Relaxed structures: Mn2Pd9Al

One point defect at a time was put into Mn2Pd9Al: Pd vacancy (site 1 of 4); Pd vacancy (site 2 of 4); Pd vacancy (site 3 of 4). The perfect cell has 48 atoms. Its lattice was held, and the atoms relaxed.

Mn2Pd9Al (P4/mmm), spin-polarized, relaxed in PBEsol:
{"group": "P4/mmm", "cell": {"a": 3.86, "c": 11.494}, "sites": [["Al", "1a", 0, 0, 0], ["Mn", "2g", 0, 0, 0.3327], ["Pd", "1c", 0.5, 0.5, 0], ["Pd", "2e", 0, 0.5, 0.5], ["Pd", "2h", 0.5, 0.5, 0.3328], ["Pd", "4i", 0, 0.5, 0.1653]]}

Mn2Pd9Al (P4/mmm), spin-polarized, relaxed in r2SCAN:
{"group": "P4/mmm", "cell": {"a": 3.901, "c": 11.604}, "sites": [["Al", "1a", 0, 0, 0], ["Mn", "2g", 0, 0, 0.3318], ["Pd", "1c", 0.5, 0.5, 0], ["Pd", "2e", 0, 0.5, 0.5], ["Pd", "2h", 0.5, 0.5, 0.3321], ["Pd", "4i", 0, 0.5, 0.1632]]}

A neutral Pd vacancy (site 1 of 4) in Mn2Pd9Al (P4/mmm), 48-atom cell, spin-polarized, relaxed in PBEsol:
{"group": "I4/mmm", "cell": {"a": 7.719, "c": 22.988}, "sites": [["Al", "8h", 0.249, 0.249, 0], ["Mn", "16m", 0.2486, 0.2486, 0.3343], ["Pd", "2a", 0, 0, 0], ["Pd", "4c", 0, 0.5, 0], ["Pd", "4e", 0, 0, 0.1663], ["Pd", "4e", 0, 0, 0.3348], ["Pd", "8g", 0, 0.5, 0.1655], ["Pd", "16n", 0, 0.2448, 0.4211], ["Pd", "16n", 0, 0.2503, 0.2499], ["Pd", "16n", 0, 0.251, 0.0826]]}

A neutral Pd vacancy (site 1 of 4) in Mn2Pd9Al (P4/mmm), 48-atom cell, spin-polarized, relaxed in r2SCAN:
{"group": "I4/mmm", "cell": {"a": 7.802, "c": 23.208}, "sites": [["Al", "8h", 0.2462, 0.2462, 0.5], ["Mn", "16m", 0.2484, 0.2484, 0.1651], ["Pd", "2b", 0, 0, 0.5], ["Pd", "4c", 0, 0.5, 0], ["Pd", "4e", 0, 0, 0.1646], ["Pd", "4e", 0, 0, 0.3338], ["Pd", "8g", 0, 0.5, 0.1647], ["Pd", "16n", 0, 0.2434, 0.0767], ["Pd", "16n", 0, 0.2506, 0.25], ["Pd", "16n", 0, 0.2511, 0.4183]]}

A neutral Pd vacancy (site 2 of 4) in Mn2Pd9Al (P4/mmm), 48-atom cell, spin-polarized, relaxed in PBEsol:
{"group": "Immm", "cell": {"a": 7.719, "b": 7.719, "c": 22.988}, "sites": [["Al", "8m", 0.2495, 0, 0.2501], ["Mn", "8m", 0.2483, 0.5, 0.4172], ["Mn", "8m", 0.2488, 0, 0.4171], ["Pd", "2a", 0, 0, 0], ["Pd", "2c", 0, 0, 0.5], ["Pd", "2d", 0, 0.5, 0], ["Pd", "4i", 0, 0, 0.1665], ["Pd", "4i", 0, 0, 0.3341], ["Pd", "4j", 0, 0.5, 0.1672], ["Pd", "4j", 0, 0.5, 0.3324], ["Pd", "8l", 0, 0.2484, 0.2499], ["Pd", "8l", 0, 0.2502, 0.0829], ["Pd", "8l", 0, 0.2574, 0.4183], ["Pd", "8n", 0.2463, 0.2553, 0.5], ["Pd", "16o", 0.2493, 0.25, 0.3334]]}

A neutral Pd vacancy (site 2 of 4) in Mn2Pd9Al (P4/mmm), 48-atom cell, spin-polarized, relaxed in r2SCAN:
{"group": "Immm", "cell": {"a": 7.802, "b": 7.802, "c": 23.208}, "sites": [["Al", "8m", 0.2492, 0, 0.2501], ["Mn", "8m", 0.2482, 0.5, 0.4166], ["Mn", "8m", 0.2495, 0, 0.4164], ["Pd", "2a", 0, 0, 0], ["Pd", "2c", 0, 0, 0.5], ["Pd", "2d", 0, 0.5, 0], ["Pd", "4i", 0, 0, 0.1676], ["Pd", "4i", 0, 0, 0.3328], ["Pd", "4j", 0, 0.5, 0.1686], ["Pd", "4j", 0, 0.5, 0.3314], ["Pd", "8l", 0, 0.2482, 0.25], ["Pd", "8l", 0, 0.2501, 0.0833], ["Pd", "8l", 0, 0.2563, 0.4178], ["Pd", "8n", 0.2459, 0.2552, 0.5], ["Pd", "16o", 0.2495, 0.2501, 0.3322]]}

A neutral Pd vacancy (site 3 of 4) in Mn2Pd9Al (P4/mmm), 48-atom cell, spin-polarized, relaxed in PBEsol:
{"group": "I4mm", "cell": {"a": 7.719, "c": 22.988}, "sites": [["Al", "8c", 0.2494, 0.2494, 0.2501], ["Mn", "8c", 0.2487, 0.2487, 0.4163], ["Mn", "8c", 0.2492, 0.2492, 0.5833], ["Pd", "2a", 0, 0, 0.0833], ["Pd", "2a", 0, 0, 0.2507], ["Pd", "2a", 0, 0, 0.5831], ["Pd", "2a", 0, 0, 0.7503], ["Pd", "2a", 0, 0, 0.9164], ["Pd", "4b", 0, 0.5, 0.0828], ["Pd", "4b", 0, 0.5, 0.2509], ["Pd", "4b", 0, 0.5, 0.4165], ["Pd", "8d", 0, 0.2454, 0.4978], ["Pd", "8d", 0, 0.2462, 0.3349], ["Pd", "8d", 0, 0.2504, 0.1672], ["Pd", "8d", 0, 0.2504, 0.6676], ["Pd", "8d", 0, 0.2507, 0.833], ["Pd", "8d", 0, 0.2509, 0.9997]]}

A neutral Pd vacancy (site 3 of 4) in Mn2Pd9Al (P4/mmm), 48-atom cell, spin-polarized, relaxed in r2SCAN:
{"group": "I4mm", "cell": {"a": 7.802, "c": 23.208}, "sites": [["Al", "8c", 0.2498, 0.2498, 0.2499], ["Mn", "8c", 0.2485, 0.2485, 0.4158], ["Mn", "8c", 0.2496, 0.2496, 0.5838], ["Pd", "2a", 0, 0, 0.0838], ["Pd", "2a", 0, 0, 0.2506], ["Pd", "2a", 0, 0, 0.5837], ["Pd", "2a", 0, 0, 0.7502], ["Pd", "2a", 0, 0, 0.9161], ["Pd", "4b", 0, 0.5, 0.083], ["Pd", "4b", 0, 0.5, 0.2509], ["Pd", "4b", 0, 0.5, 0.4163], ["Pd", "8d", 0, 0.2453, 0.498], ["Pd", "8d", 0, 0.2466, 0.3334], ["Pd", "8d", 0, 0.2504, 0.1684], ["Pd", "8d", 0, 0.2506, 0.8319], ["Pd", "8d", 0, 0.2506, 0.6686], ["Pd", "8d", 0, 0.2508, 0.9997]]}
